Relaxed surfaces of ScSrSb (I4/mmm)

Miller indices refer to the conventional cell with roughly a = 4.6 Å, c = 16.8 Å. A slab's termination, or an adsorbate's site, needn't be the most stable one. Unless it was free, the lattice is the bulk crystal's, which may come from another functional.

A (001) slab (4 Sb, 4 Sc and 4 Sr atoms, net moment 3.4 μB), relaxed in r2SCAN+rVV10:
12
Lattice="4.6341 0 0 0 4.6341 0 0 0 29.5644" pbc="T T F"
Sr 0 0 7.672
Sb 2.317 2.317 8.523
Sc 2.317 0 10.56
Sc 0 2.317 10.56
Sb 2.317 2.317 12.627
Sr 0 0 13.465
Sr 2.317 2.317 16.099
Sb 0 0 16.938
Sc 2.317 0 19.004
Sc 0 2.317 19.004
Sb 0 0 21.041
Sr 2.317 2.317 21.892

A (112) slab (8 Sb, 8 Sc and 8 Sr atoms, net moment 9.2 μB), relaxed in r2SCAN+rVV10:
24
Lattice="6.5536 0 0 0 9.0089 0 0 0 26.1179" pbc="T T F"
Sb 0 0.646 7.802
Sr 3.277 1.432 7.884
Sc 1.615 7.255 8.617
Sc 4.939 7.255 8.617
Sr 0 3.909 8.862
Sb 3.277 4.746 9.172
Sb 3.277 8.548 10.816
Sr 0 0.325 11.108
Sc 1.648 6.031 11.548
Sc 4.906 6.031 11.548
Sr 3.277 2.765 11.944
Sb 0 3.545 12.273
Sb 0 7.321 13.845
Sr 3.277 8.102 14.174
Sc 1.648 4.836 14.57
Sc 4.906 4.836 14.57
Sr 0 1.533 15.01
Sb 3.277 2.318 15.302
Sb 3.277 6.121 16.946
Sr 0 6.958 17.256
Sc 1.615 3.612 17.501
Sc 4.939 3.612 17.501
Sr 3.277 0.426 18.234
Sb 0 1.211 18.316

A (100) slab (10 Sb, 10 Sc and 10 Sr atoms, net moment 9.3 μB), relaxed in r2SCAN+rVV10:
30
Lattice="4.6341 0 0 0 16.7836 0 0 0 24.6682" pbc="T T F"
Sr 0 2.919 7.496
Sr 0 13.865 7.496
Sc 2.317 8.392 7.637
Sc 2.317 0 7.781
Sb 0 6.401 7.764
Sb 0 10.383 7.764
Sr 2.317 5.513 9.943
Sr 2.317 11.27 9.943
Sc 0 0 10.032
Sb 2.317 2.065 9.994
Sc 0 8.392 10.03
Sb 2.317 14.719 9.994
Sc 2.317 0 12.334
Sr 0 2.908 12.334
Sb 0 6.352 12.334
Sc 2.317 8.392 12.334
Sb 0 10.432 12.334
Sr 0 13.875 12.334
Sc 0 0 14.636
Sc 0 8.392 14.638
Sb 2.317 2.065 14.674
Sr 2.317 5.513 14.726
Sr 2.317 11.27 14.726
Sb 2.317 14.719 14.674
Sc 2.317 0 16.887
Sb 0 6.401 16.904
Sb 0 10.383 16.904
Sc 2.317 8.392 17.031
Sr 0 2.919 17.172
Sr 0 13.865 17.172

A (101) slab (12 Sb, 12 Sc and 12 Sr atoms, net moment 9.3 μB), relaxed in r2SCAN+rVV10 with the first 14 atoms held:
36
Lattice="4.6341 0 0 0 17.4116 0 0 0 28.8009" pbc="T T F"
Sr 2.317 3.457 12.167
Sr 0 12.163 12.167
Sc 0 6.239 12.935
Sc 2.317 14.945 12.935
Sr 0 0.315 13.703
Sr 2.317 9.021 13.703
Sb 0 3.646 14.623
Sb 2.317 12.352 14.623
Sc 2.317 5.622 15.169
Sc 0 14.328 15.169
Sb 0 7.599 15.714
Sb 2.317 16.304 15.714
Sr 2.317 2.223 16.634
Sr 0 10.929 16.634
Sr 0 13.554 7.585
Sc 0 7.322 8.641
Sc 2.317 16.167 8.605
Sr 2.317 10.176 8.971
Sr 0 1.589 9.058
Sb 0 4.852 10.208
Sb 2.317 13.597 10.196
Sc 2.317 6.803 10.72
Sc 0 15.569 10.758
Sb 0 8.834 11.247
Sb 2.317 0.17 11.255
Sc 0 5.019 17.368
Sc 2.317 13.724 17.366
Sr 0 16.441 18.202
Sr 2.317 7.908 18.494
Sb 2.317 11.243 18.984
Sb 0 2.332 19.146
Sc 2.317 4.418 19.589
Sc 0 13.063 19.656
Sb 0 6.148 20.055
Sb 2.317 14.995 20.079
Sr 2.317 0.727 21.084

A (107) slab (10 Sb, 10 Sc and 10 Sr atoms, net moment 7.4 μB), relaxed in r2SCAN+rVV10 with the first 16 atoms held:
30
Lattice="4.6341 0 0 -2.3171 18.2617 0 0 0 29.3673" pbc="T T F"
Sb 2.317 12.944 11.959
Sr 0 10.502 12.281
Sc 2.317 15.944 12.715
Sr 2.317 3.125 13.149
Sb 0 0.683 13.471
Sc 0 13.886 13.78
Sb 2.317 8.828 14.089
Sr 0 6.386 14.411
Sc 2.317 11.828 14.845
Sr 0 17.271 15.279
Sb 2.317 14.828 15.601
Sc 0 9.77 15.91
Sb 2.317 4.712 16.218
Sr 0 2.27 16.54
Sc 2.317 7.713 16.974
Sr 0 13.155 17.408
Sb 0 2.868 7.936
Sr 2.317 0.565 8.001
Sc 2.317 3.881 9.576
Sb 2.317 17.028 9.84
Sr 0 14.608 10.165
Sc 0 1.738 10.632
Sb 0 4.66 11.401
Sc 0 17.93 11.667
Sb 2.317 10.736 17.741
Sc 0 5.719 18.028
Sc 2.317 3.752 19.049
Sr 0 9.064 19.527
Sb 2.317 6.659 19.834
Sr 0 4.81 21.612

A (101) slab (6 Sb, 6 Sc and 6 Sr atoms, net moment 5.6 μB), relaxed in r2SCAN+rVV10 with the first 6 atoms held:
18
Lattice="4.6341 0 0 -2.3171 8.7058 0 0 0 28.0327" pbc="T T F"
Sc 0 7.472 12.167
Sr 0 1.549 12.935
Sb 0 4.879 13.855
Sc 2.317 6.856 14.4
Sb 2.317 0.126 14.946
Sr 2.317 3.457 15.866
Sc 0 8.598 7.866
Sr 0 2.768 8.288
Sb 0 6.099 9.417
Sc 2.317 8.044 9.939
Sb 2.317 1.376 10.479
Sr 2.317 4.68 11.365
Sc 0 6.237 16.632
Sr 0 0.335 17.417
Sb 0 3.651 18.409
Sc 2.317 5.74 18.787
Sb 0 7.59 19.308
Sr 2.317 2.036 20.321

A (113) slab (16 Sb, 16 Sc and 16 Sr atoms, net moment 18.4 μB), relaxed in r2SCAN+rVV10:
48
Lattice="6.5536 0 0 3.2768 19.4506 0 0 0 26.0513" pbc="T T F"
Sb 6.554 9.013 7.788
Sr 6.554 3.22 7.876
Sr 3.277 9.783 8.013
Sc 1.63 6.533 8.208
Sc 4.924 6.533 8.208
Sb 3.277 4.036 8.339
Sb 6.554 17.703 9.26
Sr 3.277 18.484 9.335
Sr 6.554 11.982 9.459
Sc 4.936 15.271 9.758
Sc 8.172 15.271 9.758
Sb 3.277 12.741 9.89
Sr 3.277 1.41 10.511
Sb 3.277 7.428 10.592
Sc 1.651 4.79 10.85
Sc 4.902 4.79 10.851
Sr 6.554 8.128 11.006
Sb 6.554 2.181 11.089
Sb 3.277 16.205 12.121
Sr 3.277 10.361 12.268
Sc 4.91 13.652 12.483
Sc 8.197 13.652 12.483
Sr 6.554 16.957 12.531
Sb 6.554 11.083 12.735
Sb 6.554 5.672 13.316
Sr 3.277 19.249 13.521
Sc 1.643 3.103 13.568
Sc 4.91 3.103 13.568
Sr 3.277 6.394 13.783
Sb 3.277 0.55 13.931
Sr 6.554 8.627 15.045
Sb 6.554 14.574 14.963
Sc 4.902 11.965 15.201
Sc 8.205 11.965 15.201
Sb 3.277 9.327 15.459
Sr 3.277 15.345 15.54
Sb 3.277 4.014 16.162
Sc 1.618 1.484 16.293
Sc 4.936 1.484 16.294
Sr 6.554 4.773 16.592
Sr 6.554 17.722 16.717
Sb 3.277 18.502 16.791
Sb 3.277 12.719 17.712
Sc 4.924 10.222 17.843
Sc 8.183 10.222 17.843
Sr 3.277 6.972 18.038
Sr 6.554 13.535 18.175
Sb 6.554 7.742 18.263

A (102) slab (12 Sb, 12 Sc and 12 Sr atoms, net moment 9.2 μB), relaxed in r2SCAN+rVV10 with the first 15 atoms held:
36
Lattice="4.6341 0 0 0 19.1726 0 0 0 27.9281" pbc="T T F"
Sr 0 9.925 11.757
Sb 2.317 15.367 12.115
Sb 0 1.071 12.161
Sr 2.317 6.513 12.519
Sc 2.317 2.866 13.152
Sc 2.317 12.452 13.152
Sr 2.317 18.392 13.785
Sb 0 4.661 14.143
Sb 2.317 9.537 14.189
Sr 0 14.979 14.547
Sc 0 1.746 15.18
Sc 0 11.332 15.18
Sr 0 7.685 15.813
Sb 2.317 13.127 16.171
Sb 0 18.003 16.217
Sr 0 12.274 7.598
Sb 0 3.389 8.296
Sr 2.317 8.848 8.394
Sc 2.317 4.99 9.157
Sc 2.317 14.598 9.191
Sr 2.317 1.438 9.56
Sb 0 6.912 10.057
Sb 2.317 11.79 10.19
Sr 0 17.19 10.414
Sc 0 3.961 11.184
Sc 0 13.554 11.157
Sr 2.317 4.332 16.849
Sc 2.317 0.666 17.192
Sc 2.317 10.241 17.181
Sr 2.317 16.182 17.922
Sb 0 2.34 18.123
Sb 2.317 7.417 18.117
Sr 0 12.688 18.824
Sc 0 18.839 19.077
Sc 0 9.024 19.247
Sb 2.317 10.754 20.052

A (107) slab (10 Sb, 10 Sc and 10 Sr atoms, net moment 7.9 μB), relaxed in r2SCAN+rVV10 with the first 13 atoms held:
30
Lattice="4.6341 0 0 -2.3171 18.2617 0 0 0 27.56" pbc="T T F"
Sc 0 18.002 11.65
Sb 2.317 12.944 11.959
Sr 0 10.502 12.281
Sc 2.317 15.944 12.715
Sr 2.317 3.125 13.149
Sb 0 0.683 13.471
Sc 0 13.886 13.78
Sb 2.317 8.828 14.089
Sr 0 6.386 14.411
Sc 2.317 11.828 14.845
Sr 0 17.271 15.279
Sb 2.317 14.828 15.601
Sc 0 9.77 15.91
Sb 0 2.801 7.793
Sr 2.317 0.449 8.013
Sc 0 5.584 8.49
Sc 2.317 3.732 9.526
Sb 2.317 17.021 9.84
Sr 0 14.589 10.171
Sc 0 1.754 10.605
Sr 2.317 7.235 10.833
Sb 0 4.761 11.373
Sb 2.317 4.74 16.28
Sr 0 2.327 16.548
Sc 2.317 7.816 16.948
Sr 0 13.193 17.387
Sb 2.317 10.792 17.709
Sc 0 5.904 18.107
Sr 0 9.117 19.6
Sb 2.317 6.783 19.712

A (301) slab (14 Sb, 14 Sc and 14 Sr atoms, net moment 11.7 μB), relaxed in r2SCAN+rVV10 with the first 16 atoms held:
42
Lattice="4.6341 0 0 -2.3171 25.2818 0 0 0 25.8508" pbc="T T F"
Sc 0 16.501 10.964
Sb 2.317 18.542 11.152
Sr 2.317 21.983 11.469
Sc 0 24.857 11.733
Sr 0 2.449 11.998
Sb 0 5.89 12.315
Sc 2.317 7.932 12.503
Sb 0 9.973 12.69
Sr 0 13.414 13.007
Sc 2.317 16.288 13.272
Sr 0 19.162 13.536
Sb 0 22.603 13.853
Sc 2.317 24.645 14.041
Sb 2.317 1.405 14.229
Sr 2.317 4.845 14.545
Sc 0 7.719 14.81
Sb 0 6.655 7.762
Sc 2.317 8.533 7.832
Sb 0 10.488 8.227
Sr 0 13.883 8.175
Sc 2.317 16.737 8.733
Sr 0 19.652 8.741
Sb 0 23.049 9.34
Sc 2.317 25.045 9.366
Sr 2.317 5.139 9.554
Sb 2.317 1.708 9.709
Sc 0 8.17 10.218
Sr 2.317 11.099 10.447
Sb 2.317 14.486 10.753
Sr 2.317 10.562 15.151
Sb 2.317 13.99 15.394
Sc 0 16.055 15.54
Sb 2.317 18.089 15.747
Sc 0 24.479 16.255
Sr 2.317 21.638 16.351
Sr 0 2.045 16.8
Sb 0 5.509 16.842
Sc 2.317 7.469 17.181
Sb 0 9.471 17.25
Sr 0 12.908 17.816
Sc 2.317 15.82 17.766
Sr 0 18.585 18.336

A (301) slab (14 Sb, 14 Sc and 14 Sr atoms, net moment 13.4 μB), relaxed in r2SCAN+rVV10 with the first 16 atoms held:
42
Lattice="4.6341 0 0 -2.3171 25.2818 0 0 0 25.9029" pbc="T T F"
Sr 2.317 11.018 11.041
Sb 2.317 14.459 11.358
Sc 0 16.501 11.546
Sb 2.317 18.542 11.733
Sr 2.317 21.983 12.05
Sc 0 24.857 12.315
Sr 0 2.449 12.579
Sb 0 5.89 12.896
Sc 2.317 7.932 13.084
Sb 0 9.973 13.272
Sr 0 13.414 13.588
Sc 2.317 16.288 13.853
Sr 0 19.162 14.117
Sb 0 22.603 14.434
Sc 2.317 24.645 14.622
Sb 2.317 1.405 14.81
Sr 0 2.912 7.797
Sc 0 25.248 7.882
Sb 0 6.375 8.354
Sc 2.317 8.376 8.432
Sb 0 10.346 8.758
Sr 0 13.808 8.791
Sc 2.317 16.693 9.32
Sr 0 19.58 9.32
Sb 0 23.034 9.845
Sc 2.317 25.035 10.013
Sb 2.317 1.848 10.199
Sr 2.317 5.285 10.445
Sc 0 8.14 10.799
Sr 2.317 4.819 15.179
Sc 0 7.694 15.366
Sr 2.317 10.548 15.705
Sb 2.317 14.043 16.081
Sc 0 16.181 16.09
Sb 2.317 18.11 16.251
Sr 2.317 21.503 16.836
Sc 0 24.435 16.845
Sr 0 2.023 17.39
Sb 0 5.49 17.436
Sc 2.317 7.448 17.735
Sb 0 9.433 17.805
Sr 0 12.738 18.231

A (101) slab (12 Sb, 12 Sc and 12 Sr atoms, net moment 11.3 μB), relaxed in r2SCAN+rVV10:
36
Lattice="4.6341 0 0 0 17.4116 0 0 0 28.8009" pbc="T T F"
Sc 2.317 17.321 7.879
Sr 0 2.81 8.309
Sr 2.317 11.641 8.413
Sb 2.317 14.826 9.445
Sb 0 6.058 9.467
Sc 2.317 7.919 9.957
Sc 0 16.759 9.954
Sb 0 10.048 10.323
Sb 2.317 1.361 10.492
Sr 2.317 4.649 11.37
Sr 0 13.387 11.404
Sc 0 7.456 12.133
Sc 2.317 16.172 12.173
Sr 2.317 10.249 12.832
Sr 0 1.55 12.932
Sb 0 4.884 13.876
Sb 2.317 13.565 13.893
Sc 2.317 6.865 14.381
Sc 0 15.552 14.42
Sb 2.317 0.122 14.925
Sb 0 8.852 14.908
Sr 2.317 3.455 15.869
Sr 0 12.168 15.969
Sc 0 6.245 16.628
Sc 2.317 14.961 16.668
Sr 0 0.357 17.431
Sr 2.317 9.031 17.397
Sb 0 3.644 18.309
Sb 2.317 12.369 18.478
Sc 2.317 5.659 18.847
Sc 0 14.499 18.843
Sb 2.317 16.36 19.333
Sb 0 7.591 19.356
Sr 0 10.776 20.388
Sr 2.317 2.196 20.492
Sc 0 5.096 20.922
